Relaxed point defects in CdSe2Cs2 (Ibam)

Each is one defect in a periodic cell, named by the atoms that it adds and removes. Nearby atoms may have rearranged, and its site needn't be the most stable one. Unless it was free, the lattice is the bulk crystal's, which may come from another functional.

One Cd vacancy (Cd11Cs24Se24), relaxed in r2SCAN+rVV10:
59
Lattice="-11.3154 7.2247 3.4705 11.3154 7.2247 -3.4705 0 14.4494 -13.8822" pbc="T T T"
Cs 9.174 19.694 -14.178
Se 5.294 20.266 -13.925
Se 2.4 23.198 -13.856
Cs 5.091 16.648 -13.831
Cs 1.202 19.598 -13.847
Se 0.699 15.975 -13.141
Cd 3.822 21.674 -12.166
Cd -3.823 21.674 -12.129
Se -0.7 15.975 -11.154
Cs -5.092 16.648 -10.463
Se 2.411 20.156 -10.461
Se 6.244 15.974 -10.39
Cs -1.203 19.598 -10.448
Se -5.295 20.266 -10.369
Se -2.4 23.198 -10.439
Cs 1.254 23.725 -10.405
Cs 2.739 16.479 -10.307
Se 1.718 12.73 -10.139
Cs -9.175 19.694 -10.117
Cd 0.301 14.357 -8.79
Cd 7.605 14.446 -8.67
Cd -3.752 21.679 -8.684
Se -1.424 13.176 -7.073
Se 2.328 8.675 -6.981
Cs -1.272 9.453 -6.986
Cs -4.971 12.353 -7.027
Se -6.022 15.871 -6.951
Se 1.378 16.003 -6.965
Cs 1.275 19.59 -6.971
Se -2.284 20.231 -6.975
Cs 6.256 9.316 -6.944
Se 6.177 12.951 -6.945
Cs 5.059 16.54 -6.939
Cs -2.431 16.636 -6.905
Cs -6.167 19.479 -6.906
Cs 2.611 12.281 -6.761
Cd 3.709 7.222 -5.213
Cd -7.523 14.433 -5.24
Cd 0 14.481 -5.206
Cs -2.612 12.281 -3.651
Cs 8.576 9.254 -3.576
Se 5.07 8.75 -3.493
Se -6.178 12.951 -3.467
Cs -1.276 5.141 -3.442
Se 2.283 5.782 -3.437
Se -2.329 8.675 -3.432
Cs 1.271 9.453 -3.426
Cs 4.971 12.353 -3.385
Se -1.379 16.003 -3.447
Se 1.423 13.176 -3.339
Cd -3.794 7.208 -1.702
Cd 3.751 7.23 -1.728
Cd -0.302 14.357 -1.622
Se -1.719 12.73 -0.273
Se -2.412 5.707 0.049
Se -5.294 8.646 0.009
Cs -1.255 9.275 -0.008
Cs -8.886 9.412 -0.037
Cs -5.149 12.254 -0.036
